Relaxed structures from a DFT study of an O vacancy in amorphous In-Ga-Zn oxide (In:Ga:Zn = 1:3:2)

They can include metastable forms and reference structures, such as a clean host or a free molecule. Learned potentials proposed many of the starting structures, and made any amorphous part.

A periodic cell (Ga36In12O95Zn24, charge +2), relaxed in r2SCAN:
167
Lattice="12.9295 0 0 0 12.9295 0 0 0 12.9295" pbc="T T T"
Ga 1.143 7.926 0.031
O 10.425 4.69 0.096
O 1.739 11.524 0.229
O 2.046 2.037 0.541
O 6.752 1.954 0.547
O 5.411 7.588 0.614
Ga 3.844 2.002 0.662
O 0.302 6.409 0.686
In 8.537 3.282 0.833
O 5.801 5.116 0.8
O 4.592 10.494 0.823
O 4.231 0.218 1.006
In 11.197 6.355 0.979
Ga 7.044 6.531 1.121
O 3.156 5.685 1.29
Ga 11.004 9.793 1.541
O 1.547 8.822 1.612
O 0.148 0.763 1.767
Ga 1.305 10.663 1.813
O 7.177 12.168 1.757
O 10.266 12.543 1.755
O 8.214 5.051 1.916
Zn 1.357 5.384 1.979
Ga 6.834 1.06 2.13
Ga 4.547 4.817 2.103
O 9.222 9.973 2.129
Ga 1.3 2.103 2.227
O 4.287 3.009 2.167
O 10.732 7.984 2.189
O 12.394 10.856 2.159
In 4.953 11.722 2.528
Ga 8.821 11.684 2.516
O 8.381 1.934 2.594
O 0.7 3.737 2.645
O 7.317 7.673 2.583
Ga 11.838 12.787 2.724
O 2.637 11.46 2.906
O 11.062 5.158 3.052
Ga 8.974 8.335 3.119
Ga 2.182 8.07 3.23
Ga 9.235 5.157 3.401
O 5.622 0.759 3.52
O 3.924 8.476 3.497
O 5.209 5.619 3.606
Zn 5.601 7.642 3.584
O 2.273 1.463 3.743
O 1.548 6.424 3.736
O 11.037 1.384 3.861
Zn 4.088 2.083 3.874
Zn 12.232 3.759 3.908
Ga 9.227 1.334 4.132
Ga 1.815 12.631 4.084
O 8.96 12.354 4.221
O 9.299 6.769 4.332
O 5.425 10.808 4.297
O 12.896 12.54 4.326
O 1.538 9.398 4.352
Zn 11.355 6.558 4.531
O 8.469 3.949 4.553
In 6.374 4.419 4.702
O 8.911 9.396 4.679
In 3.521 10.07 4.908
Zn 6.986 9.935 5.064
Zn 6.277 1.055 5.377
O 5.128 2.877 5.368
O 12.55 5.239 5.443
O 6.395 8.06 5.369
Ga 12.031 0.838 5.5
Ga 1.433 5.781 5.48
O 8.118 1.637 5.606
O 12.473 2.701 5.595
O 2.69 12.015 5.592
Zn 0.326 9.075 5.703
Zn 7.906 6.897 5.779
O 11.609 8.043 5.77
O 2.39 4.314 6.046
Ga 9.414 11.759 5.956
Ga 9.974 8.877 6.103
O 10.524 0.248 6.407
Ga 8.367 3.349 6.396
O 7.217 5.188 6.445
O 7.723 11.136 6.428
O 1.212 7.221 6.733
O 3.747 9.097 6.712
In 1.353 2.572 6.8
Ga 11.729 4.033 6.797
O 10.477 10.486 6.78
O 0.483 0.606 6.871
Zn 4.077 3.697 6.917
Zn 5.347 8.224 6.998
Ga 1.436 11.943 6.97
O 5.862 0.4 7.149
O 9.01 7.747 7.143
O 0.463 10.402 7.104
O 10.068 3.133 7.171
O 10.869 5.541 7.465
Zn 3.984 0.364 7.68
In 12.317 6.921 7.732
O 3.127 2.133 7.776
Ga 6.995 11.974 7.837
Zn 9.859 1.291 7.89
Zn 2.429 8.341 7.868
O 7.543 3.157 8.056
O 0.073 3.612 8.134
O 2.661 12.081 8.326
Zn 6.692 4.965 8.381
O 4.837 4.529 8.487
O 6.34 7.777 8.488
In 11.789 10.467 8.469
Zn 9.679 4.62 8.623
O 8.431 12.879 8.57
Zn 6.479 1.707 8.678
Ga 8.172 7.599 8.735
O 11.769 8.437 9.011
O 6.005 11.071 9.09
O 3.296 7.088 9.201
O 8.256 5.828 9.339
O 2.22 9.451 9.529
O 4.752 0.884 9.555
O 10.605 1.015 9.672
Ga 3.715 5.393 9.675
Ga 0.484 4.333 9.817
O 12.866 6.095 9.771
Zn 6.376 9.248 9.847
Ga 2.005 11.26 9.844
O 0.186 11.569 9.841
O 2.343 4.12 9.94
O 10.507 10.95 10.003
In 3.116 2.148 10.093
O 8.292 8.827 10.061
Ga 9.465 12.435 10.076
In 12.587 0.828 10.249
Ga 5.014 12.089 10.235
O 10.047 3.994 10.389
O 7.185 1.715 10.454
Ga 3.307 8.388 10.531
O 1.645 0.883 10.745
Ga 12.123 7.61 10.652
Zn 8.771 2.563 10.816
O 12.692 3.085 11.016
O 3.429 11.583 11.015
O 4.92 9.102 11.081
O 4.588 5.513 11.302
In 9.031 5.658 11.411
Zn 11.943 10.868 11.495
O 10.626 7.149 11.657
O 0.138 8.78 11.705
Ga 6.122 1.343 11.844
Ga 11.14 3.457 11.845
O 5.825 12.463 11.843
O 8.884 12.564 11.793
O 4.568 2.477 11.903
O 7.737 4.06 11.924
Zn 5.834 4.212 11.981
In 9.078 8.854 11.975
O 2.76 7.593 12.12
O 12.108 12.812 12.081
O 9.946 2.183 12.531
O 7.302 9.829 12.588
O 8.209 7.038 12.722
O 10.695 9.944 12.691
Zn 7.441 11.705 12.665
Zn 0.945 0.416 12.849
Ga 4.106 6.482 12.821
Ga 5.592 9.243 12.825
Zn 10.379 0.279 12.87
Ga 3.553 11.74 12.859

A periodic cell (Ga36In12O95Zn24, charge +2), relaxed in HSE06:
167
Lattice="12.9295 0 0 0 12.9295 0 0 0 12.9295" pbc="T T T"
Ga 1.058 7.695 0.146
O 1.774 11.455 0.14
O 6.792 1.921 0.496
O 2.097 2.032 0.555
O 5.459 7.55 0.623
Ga 3.892 1.989 0.661
O 4.637 10.489 0.796
In 8.409 3.336 0.858
O 6.107 5.005 0.926
O 4.253 0.187 0.962
O 0.34 6.236 0.997
Ga 7.163 6.574 1.087
O 3.289 5.581 1.337
Ga 11.03 9.599 1.434
In 11.285 6.017 1.484
O 1.544 8.719 1.639
O 0.212 0.682 1.712
Ga 1.36 10.559 1.702
O 7.273 12.181 1.737
O 10.31 12.628 1.74
O 8.606 5.149 1.842
O 12.422 10.73 2.008
Ga 6.85 1.041 2.102
Ga 4.738 4.77 2.114
O 9.328 9.932 2.133
Ga 1.321 2.038 2.217
O 4.358 2.98 2.161
Zn 1.535 5.234 2.169
O 10.735 7.881 2.201
Ga 8.907 11.638 2.432
In 4.878 11.714 2.517
Ga 11.961 12.55 2.548
O 8.345 2.017 2.605
O 7.412 7.639 2.579
O 0.627 3.627 2.68
O 2.598 11.426 2.809
Ga 9.035 8.336 3.169
O 10.945 4.963 3.345
Ga 2.224 8.035 3.27
O 3.964 8.496 3.441
O 5.632 0.749 3.474
Zn 5.642 7.636 3.53
Ga 9.071 5.149 3.572
O 5.303 5.612 3.608
O 2.283 1.376 3.712
O 11.077 1.576 3.843
Zn 12.036 3.371 3.804
O 1.736 6.352 3.824
Zn 4.082 2.057 3.856
Ga 9.305 1.237 3.984
Ga 1.809 12.541 4.042
O 9.152 12.293 4.13
O 12.857 12.497 4.219
O 5.371 10.898 4.294
O 9.286 6.775 4.43
O 1.594 9.337 4.408
O 8.979 9.428 4.708
O 8.142 4.252 4.872
Zn 11.242 6.384 4.878
In 3.593 9.967 4.972
In 6.043 4.535 5.128
Zn 6.989 10.084 5.053
O 6.404 8.283 5.232
Zn 6.261 1.054 5.34
Ga 12.068 0.815 5.425
O 8.167 1.528 5.432
O 4.995 2.8 5.441
O 2.695 11.915 5.527
O 12.457 2.685 5.65
O 12.634 5.26 5.64
Ga 1.491 5.771 5.56
Zn 7.804 7.05 5.775
Zn 0.374 9.017 5.762
O 11.609 8.036 5.855
Ga 9.472 11.736 5.904
O 2.414 4.289 6.139
Ga 9.98 8.878 6.168
O 10.577 0.236 6.335
Ga 8.428 3.1 6.314
O 7.728 11.321 6.349
O 6.308 5.953 6.527
O 0.562 0.576 6.721
O 3.81 8.915 6.71
In 1.337 2.555 6.797
Ga 11.731 3.991 6.843
O 1.262 7.223 6.779
Zn 5.365 7.851 6.85
O 10.448 10.493 6.852
Ga 1.485 11.917 6.927
Zn 4.012 3.651 7.102
O 0.454 10.44 7.076
O 5.872 0.495 7.157
O 10.015 3.087 7.243
O 8.95 7.768 7.175
O 10.821 5.53 7.373
O 7.152 3.39 7.561
Zn 3.998 0.393 7.722
In 12.349 6.859 7.709
Ga 7.027 12.079 7.822
Zn 10.016 1.208 7.886
O 3.036 2.102 7.876
Zn 2.491 8.304 7.933
O 0.045 3.517 8.173
Zn 6.527 5.224 8.344
O 2.679 12.066 8.305
O 6.26 7.768 8.522
In 11.836 10.469 8.477
O 8.475 0.001 8.572
Zn 6.38 1.948 8.595
Zn 9.629 4.749 8.6
O 4.792 4.415 8.702
Ga 8.105 7.675 8.786
O 12.042 8.47 8.928
O 5.957 11.168 9.001
O 8.162 5.852 9.293
O 3.225 7.041 9.33
O 4.757 0.971 9.573
O 2.229 9.455 9.581
O 10.683 0.984 9.668
O 12.77 6.008 9.722
Zn 6.178 9.308 9.709
Ga 0.463 4.291 9.82
Ga 3.675 5.369 9.817
Ga 2.022 11.266 9.84
O 8.118 9.069 9.938
O 0.202 11.588 9.868
O 2.303 4.109 10.043
O 10.502 10.957 9.978
Ga 9.488 12.456 10.065
In 3.112 2.171 10.155
Ga 5.038 12.167 10.2
In 12.625 0.856 10.289
O 7.161 1.929 10.337
O 10.041 4.003 10.323
Ga 12.033 7.562 10.559
Ga 3.246 8.371 10.622
O 1.669 0.881 10.793
O 10.248 7.356 10.848
Zn 8.786 2.621 10.864
O 12.684 3.049 11.017
O 3.475 11.625 10.977
O 4.877 9.076 11.121
O 4.574 5.526 11.425
In 9.077 5.721 11.368
Zn 11.817 10.99 11.502
Ga 6.155 1.414 11.744
Ga 11.158 3.575 11.797
In 9.03 8.899 11.773
O 5.913 12.538 11.762
O 8.904 12.692 11.771
O 4.597 2.51 11.917
O 7.793 4.122 11.927
O 12.916 8.443 11.859
Zn 5.885 4.286 12.017
O 12.093 12.868 12.104
O 2.699 7.56 12.206
O 9.964 2.375 12.614
O 8.202 7.101 12.622
O 7.334 9.863 12.615
O 10.665 9.892 12.62
Zn 7.475 11.74 12.632
O 10.701 5.051 12.749
Zn 1.018 0.389 12.809
Ga 5.647 9.22 12.817
Ga 3.588 11.706 12.817
Zn 10.379 0.452 12.872
Ga 4.067 6.531 12.891

A periodic cell (Ga36In12O95Zn24), relaxed in r2SCAN:
167
Lattice="12.9295 0 0 0 12.9295 0 0 0 12.9295" pbc="T T T"
Ga 4.131 6.514 0.135
Ga 1.119 7.771 0.061
O 1.771 11.444 0.138
O 6.799 1.914 0.486
O 2.058 2.062 0.552
Ga 3.858 1.982 0.654
O 5.485 7.651 0.706
O 4.675 10.468 0.748
O 0.401 6.249 0.805
O 4.228 0.176 0.938
In 8.5 3.335 0.902
O 5.935 5.142 1.012
Ga 7.194 6.558 1.161
In 11.324 6.177 1.303
Ga 11.018 9.778 1.424
O 3.273 5.659 1.555
O 1.54 8.745 1.612
O 0.294 0.606 1.746
Ga 1.336 10.6 1.73
O 7.246 12.183 1.72
O 10.335 12.55 1.673
O 8.469 5.107 1.999
Ga 6.853 1.061 2.115
O 4.346 2.95 2.141
Zn 1.426 5.212 2.137
O 10.792 8.012 2.102
O 12.432 10.805 2.067
Ga 1.311 2.037 2.246
O 9.312 10.018 2.161
Ga 4.715 4.766 2.352
In 4.983 11.708 2.477
Ga 8.897 11.738 2.499
O 8.374 1.987 2.583
O 7.426 7.754 2.575
O 0.591 3.602 2.744
Ga 11.913 12.696 2.668
O 2.687 11.362 2.821
O 11.183 5.184 3.122
Ga 9.114 8.362 3.125
Ga 2.119 7.978 3.236
Zn 5.732 8.264 3.339
O 5.632 0.674 3.49
O 3.885 8.167 3.611
O 11.218 1.325 3.735
O 2.314 1.356 3.715
Ga 9.226 5.022 3.669
Zn 11.886 3.406 3.829
O 1.399 6.382 3.807
Zn 4.098 2.057 3.87
O 5.485 10.396 4.012
Ga 1.875 12.514 4.026
Ga 9.382 1.533 4.099
O 9.105 12.459 4.161
O 9.464 6.81 4.289
O 0.03 12.422 4.296
O 1.56 9.333 4.367
O 9.819 3.483 4.563
Zn 11.469 6.482 4.586
O 8.971 9.432 4.702
In 5.614 4.848 4.75
In 3.558 9.89 4.932
O 7.738 4.915 5.119
Zn 7.044 9.884 5.212
O 6.436 8.021 5.255
Zn 6.246 1.282 5.385
O 5.001 2.857 5.396
Ga 12.138 0.774 5.456
O 8.099 1.707 5.476
O 2.798 11.878 5.51
O 12.444 2.669 5.649
Ga 1.412 5.774 5.572
Zn 7.94 6.863 5.592
O 12.541 5.316 5.789
O 11.64 8.035 5.787
Zn 0.416 8.997 5.798
Ga 9.441 11.754 5.866
Ga 8.463 3.406 6.117
O 2.386 4.324 6.083
Ga 10 8.837 6.124
O 10.605 0.213 6.329
O 7.667 11.321 6.327
O 5.176 5.587 6.625
Zn 5.182 7.595 6.736
O 3.838 8.944 6.737
O 0.631 0.578 6.768
In 1.354 2.602 6.779
O 1.248 7.245 6.784
O 10.412 10.473 6.819
Ga 11.61 3.934 6.882
Ga 1.566 11.92 6.91
Zn 4.082 3.878 7.075
O 8.942 7.681 7.068
O 0.508 10.452 7.068
O 5.908 0.642 7.215
O 9.968 3.023 7.269
O 10.706 5.427 7.574
In 12.244 6.772 7.642
O 7.403 3.647 7.69
Zn 4.026 0.491 7.751
Zn 9.922 1.207 7.843
O 3.097 2.212 7.841
Ga 7.008 12.159 7.803
Zn 2.513 8.23 7.93
O 0.032 3.499 8.181
Zn 6.369 5.324 8.293
O 2.755 12.062 8.299
O 6.276 7.59 8.362
In 11.839 10.474 8.422
O 8.529 12.856 8.541
Zn 6.341 2.252 8.601
Zn 9.326 4.501 8.569
Ga 8.133 7.588 8.697
O 11.974 8.445 8.842
O 4.876 4.152 8.992
O 5.972 11.144 8.955
O 3.345 6.96 9.314
O 8.104 5.852 9.364
Zn 6.196 9.23 9.528
O 4.757 0.948 9.613
O 10.739 0.916 9.595
O 2.299 9.375 9.56
O 12.831 6.046 9.71
Ga 0.44 4.302 9.81
Ga 2.074 11.196 9.798
Ga 3.726 5.295 9.928
O 8.124 8.974 9.864
O 0.255 11.527 9.851
O 10.531 10.884 9.977
Ga 9.549 12.413 10.033
In 3.152 2.219 10.117
O 2.274 4.133 10.091
In 12.674 0.864 10.237
Ga 5.058 12.133 10.184
O 7.148 1.902 10.312
O 9.973 3.956 10.345
Ga 12.084 7.597 10.503
Ga 3.34 8.296 10.609
O 1.712 0.894 10.781
Zn 8.741 2.571 10.931
O 12.674 3.057 11.023
O 10.349 7.331 11.003
O 4.987 9.017 11.026
O 3.503 11.54 10.965
In 9.039 5.708 11.348
Zn 11.939 10.933 11.461
O 4.559 5.517 11.559
Ga 6.134 1.4 11.731
O 0.087 8.561 11.74
In 9.073 8.9 11.731
O 8.924 12.7 11.721
Ga 11.124 3.54 11.783
O 5.929 12.509 11.756
O 4.591 2.516 11.929
O 7.753 4.117 12.014
Zn 5.854 4.242 12.139
O 12.145 12.849 12.058
O 2.805 7.577 12.241
O 9.974 2.299 12.61
O 7.395 9.884 12.555
O 10.689 9.959 12.588
Zn 7.521 11.765 12.629
O 8.224 7.091 12.677
Ga 5.709 9.23 12.735
Zn 1.025 0.398 12.805
Zn 10.425 0.376 12.835
O 10.566 4.943 12.818
Ga 3.586 11.684 12.806

A periodic cell (Ga36In12O95Zn24), relaxed in HSE06:
167
Lattice="12.9295 0 0 0 12.9295 0 0 0 12.9295" pbc="T T T"
Ga 4.132 6.519 0.143
Ga 1.124 7.743 0.083
O 1.774 11.444 0.144
O 6.788 1.903 0.483
O 2.063 2.042 0.561
Ga 3.858 1.97 0.655
O 5.496 7.647 0.689
O 4.683 10.47 0.746
O 0.419 6.236 0.85
O 4.236 0.165 0.932
In 8.456 3.327 0.917
O 5.956 5.141 1.022
Ga 7.202 6.563 1.151
In 11.347 6.167 1.32
Ga 11.016 9.768 1.406
O 3.297 5.654 1.562
O 1.537 8.737 1.623
O 0.274 0.616 1.739
Ga 1.331 10.59 1.725
O 7.261 12.173 1.716
O 10.337 12.555 1.676
O 8.487 5.095 1.989
Ga 6.849 1.037 2.106
O 4.35 2.946 2.13
O 10.78 8.003 2.075
O 12.427 10.796 2.051
Ga 1.311 2.022 2.247
Zn 1.45 5.199 2.166
O 9.33 10.021 2.172
Ga 4.732 4.757 2.35
In 4.965 11.698 2.479
Ga 8.906 11.737 2.501
O 8.36 1.971 2.577
O 7.433 7.75 2.566
Ga 11.912 12.693 2.665
O 0.605 3.586 2.752
O 2.675 11.358 2.812
O 11.187 5.183 3.125
Ga 9.12 8.358 3.116
Ga 2.125 7.979 3.247
Zn 5.74 8.257 3.352
O 5.63 0.655 3.477
O 3.889 8.187 3.6
O 2.322 1.332 3.697
O 11.214 1.319 3.741
Ga 9.231 5.019 3.659
Zn 11.894 3.403 3.832
O 1.44 6.376 3.827
Zn 4.102 2.048 3.853
O 5.472 10.412 4.021
Ga 1.873 12.5 4.026
Ga 9.379 1.532 4.088
O 9.109 12.453 4.163
O 9.468 6.804 4.277
O 0.029 12.422 4.282
O 1.569 9.322 4.384
O 9.812 3.477 4.544
Zn 11.456 6.474 4.608
O 8.972 9.416 4.699
In 5.63 4.821 4.752
In 3.561 9.876 4.943
O 7.747 4.914 5.114
Zn 7.051 9.9 5.203
O 6.446 8.033 5.252
Ga 12.141 0.776 5.447
Zn 6.248 1.282 5.384
O 4.999 2.846 5.385
O 8.101 1.713 5.464
O 2.788 11.852 5.503
Ga 1.409 5.775 5.587
Zn 7.95 6.871 5.58
O 12.446 2.668 5.656
O 12.543 5.313 5.788
O 11.636 8.035 5.799
Zn 0.409 9.004 5.807
Ga 9.453 11.757 5.868
Ga 8.472 3.407 6.105
O 2.37 4.322 6.102
Ga 9.998 8.839 6.126
O 10.618 0.209 6.329
O 7.684 11.323 6.339
O 5.189 5.581 6.604
O 0.655 0.583 6.731
Zn 5.197 7.589 6.728
O 3.831 8.918 6.73
In 1.35 2.602 6.79
O 1.237 7.238 6.8
O 10.418 10.472 6.816
Ga 11.622 3.939 6.886
Ga 1.567 11.918 6.907
Zn 4.07 3.895 7.081
O 8.942 7.685 7.069
O 0.492 10.467 7.07
O 5.912 0.636 7.221
O 9.973 3.039 7.256
O 10.728 5.432 7.58
O 7.411 3.641 7.678
In 12.246 6.781 7.655
Zn 4.023 0.5 7.765
Zn 9.938 1.218 7.83
Ga 7.014 12.155 7.808
O 3.087 2.213 7.851
Zn 2.518 8.218 7.945
O 0.037 3.497 8.182
Zn 6.368 5.311 8.293
O 2.749 12.06 8.297
O 6.28 7.596 8.357
In 11.839 10.466 8.427
O 8.515 12.889 8.549
Zn 6.393 2.22 8.582
Zn 9.34 4.515 8.569
Ga 8.131 7.588 8.697
O 11.993 8.447 8.853
O 4.854 4.186 8.985
O 5.969 11.153 8.956
O 3.329 6.962 9.343
O 8.102 5.854 9.36
Zn 6.192 9.231 9.528
O 4.744 0.945 9.625
O 10.759 0.918 9.573
O 2.301 9.381 9.573
O 12.822 6.037 9.709
Ga 0.44 4.3 9.812
Ga 2.065 11.197 9.797
Ga 3.713 5.299 9.945
O 8.117 8.974 9.858
O 0.251 11.531 9.853
O 10.523 10.912 9.951
Ga 9.552 12.443 10.024
In 3.144 2.218 10.111
O 2.27 4.126 10.102
In 12.668 0.877 10.246
Ga 5.048 12.131 10.185
O 7.133 1.929 10.326
O 9.952 3.96 10.353
Ga 12.068 7.579 10.508
Ga 3.333 8.303 10.625
O 1.695 0.917 10.766
O 10.312 7.344 10.94
Zn 8.718 2.599 10.966
O 12.651 3.067 11.018
O 4.98 9.025 11.028
O 3.493 11.55 10.969
In 9.039 5.716 11.345
Zn 11.889 10.975 11.451
O 4.546 5.514 11.574
Ga 6.114 1.397 11.724
In 9.062 8.891 11.718
O 5.937 12.51 11.742
O 8.937 12.716 11.715
Ga 11.114 3.567 11.784
O 0.067 8.49 11.771
O 4.583 2.51 11.932
O 7.752 4.135 12.034
Zn 5.846 4.245 12.149
O 12.128 12.874 12.054
O 2.81 7.584 12.258
O 7.396 9.885 12.54
O 9.967 2.344 12.641
O 10.677 9.946 12.572
Zn 7.529 11.768 12.615
O 8.224 7.093 12.665
Ga 5.713 9.232 12.729
Zn 1.016 0.391 12.809
Zn 10.415 0.415 12.85
O 10.619 5.016 12.768
Ga 3.583 11.675 12.809

A periodic cell (Ga36In12O95Zn24), relaxed in r2SCAN:
167
Lattice="12.9295 0 0 0 12.9295 0 0 0 12.9295" pbc="T T T"
O 10.35 4.908 0.112
Ga 1.134 7.762 0.051
O 1.771 11.493 0.121
Ga 4.172 6.583 0.214
O 2.08 2.081 0.51
O 6.801 1.996 0.6
Ga 3.878 2.028 0.657
O 4.69 10.547 0.737
O 0.365 6.245 0.769
O 5.486 7.767 0.804
In 8.508 3.403 0.923
O 4.23 0.226 0.956
O 5.803 5.281 1.048
Ga 7.179 6.584 1.234
In 11.294 6.274 1.258
Ga 11.043 9.836 1.414
O 3.215 5.77 1.613
O 1.504 8.754 1.609
O 0.197 0.717 1.652
Ga 1.352 10.617 1.7
O 7.268 12.239 1.744
O 10.334 12.578 1.702
O 12.453 10.864 2.044
O 8.294 5.094 2.149
Zn 1.386 5.241 2.123
O 10.839 8.079 2.149
O 9.322 10.049 2.135
Ga 6.907 1.116 2.196
Ga 1.326 2.046 2.187
O 4.268 3.026 2.154
Ga 4.634 4.834 2.409
In 4.971 11.767 2.484
Ga 8.897 11.755 2.517
O 7.439 7.815 2.614
Ga 11.925 12.744 2.646
O 8.428 2.054 2.667
O 0.62 3.61 2.742
O 2.673 11.38 2.816
O 11.142 5.21 3.049
Ga 9.126 8.416 3.136
Ga 2.117 7.987 3.228
Zn 5.713 8.32 3.304
O 5.618 0.723 3.486
O 2.303 1.337 3.645
O 3.875 8.181 3.629
Zn 11.887 3.404 3.691
Ga 9.219 5.082 3.725
O 11.187 1.429 3.768
O 1.363 6.402 3.811
Zn 4.053 2.095 3.866
O 5.477 10.42 3.998
Ga 1.854 12.521 4.032
Ga 9.36 1.482 4.181
O 9.09 12.462 4.195
O 9.469 6.863 4.304
O 12.921 12.491 4.267
Zn 11.514 6.587 4.447
O 1.553 9.345 4.354
O 9.001 9.48 4.706
O 9.961 3.698 4.793
In 5.559 4.89 4.788
In 3.546 9.909 4.937
O 7.695 4.947 5.177
Zn 7.036 9.892 5.198
O 6.41 8.041 5.264
Zn 6.167 1.288 5.395
O 4.932 2.89 5.397
Ga 12.11 0.807 5.485
O 8.032 1.797 5.453
O 2.754 11.876 5.512
Ga 1.362 5.757 5.563
Zn 7.929 6.914 5.596
O 12.469 5.343 5.666
O 12.37 2.695 5.776
O 11.652 8.047 5.763
Zn 0.433 8.987 5.795
Ga 9.455 11.73 5.899
Ga 10.027 8.858 6.126
O 10.517 0.301 6.316
Ga 8.195 3.442 6.26
Ga 11.136 4.016 6.324
O 2.211 4.316 6.266
O 7.727 11.219 6.382
O 5.032 5.628 6.638
Zn 5.151 7.626 6.746
O 0.588 0.552 6.755
O 1.235 7.233 6.788
O 3.811 8.973 6.753
O 10.503 10.491 6.807
Ga 1.552 11.915 6.937
O 5.737 0.328 6.976
In 1.18 2.611 7.033
Zn 4.003 3.886 7.093
O 8.952 7.715 7.068
O 0.555 10.402 7.098
O 9.717 3.091 7.36
O 10.703 5.402 7.479
O 7.012 3.638 7.647
In 12.249 6.719 7.599
Zn 3.997 0.528 7.704
Zn 9.793 1.246 7.85
Ga 6.94 12.115 7.759
O 3.059 2.237 7.884
Zn 2.488 8.265 7.958
Zn 6.276 5.401 8.303
O 2.721 12.128 8.323
O 6.288 7.547 8.375
In 11.891 10.412 8.457
O 8.446 12.854 8.527
Zn 9.553 4.552 8.724
Ga 8.155 7.555 8.696
O 0.071 2.889 8.783
O 11.897 8.358 8.842
Zn 6.16 2.515 8.928
O 6.006 11.143 9.034
O 4.812 4.202 9.076
O 8.167 5.813 9.347
O 3.3 6.994 9.353
O 4.826 1.043 9.544
Zn 6.237 9.229 9.582
O 2.345 9.442 9.584
O 10.513 1.079 9.704
O 12.767 5.933 9.67
Ga 2.071 11.265 9.834
O 8.155 8.9 9.908
O 10.507 10.913 9.93
O 0.242 11.483 9.859
Ga 0.431 4.239 10.029
Ga 3.674 5.345 10.015
Ga 9.478 12.389 10.004
In 3.123 2.219 10.13
In 12.602 1.221 10.19
O 2.272 4.155 10.244
Ga 5.116 12.235 10.193
O 7.253 2.029 10.423
O 10.012 3.967 10.491
Ga 12.073 7.511 10.5
Ga 3.345 8.34 10.642
O 1.66 0.915 10.769
Zn 9.077 2.217 10.794
O 3.538 11.662 10.96
O 5.01 9.027 11.055
O 10.388 7.251 11.171
O 12.697 3.179 11.424
In 8.941 5.697 11.404
Zn 11.919 11.062 11.405
O 4.554 5.615 11.604
O 0.125 8.474 11.681
O 8.927 12.726 11.718
Ga 6.247 1.501 11.829
In 9.102 8.892 11.781
O 5.968 12.619 11.772
O 12.112 0.051 11.938
O 4.635 2.546 11.939
Ga 11.074 3.6 12.004
O 7.667 4.227 12.133
Zn 5.801 4.306 12.187
O 2.842 7.639 12.29
O 7.416 9.931 12.538
O 10.743 9.999 12.565
Zn 0.998 0.453 12.714
O 9.949 2.276 12.694
Zn 7.518 11.809 12.652
O 8.225 7.133 12.761
Ga 5.725 9.29 12.755
Ga 3.587 11.759 12.803
Zn 10.448 0.375 12.855
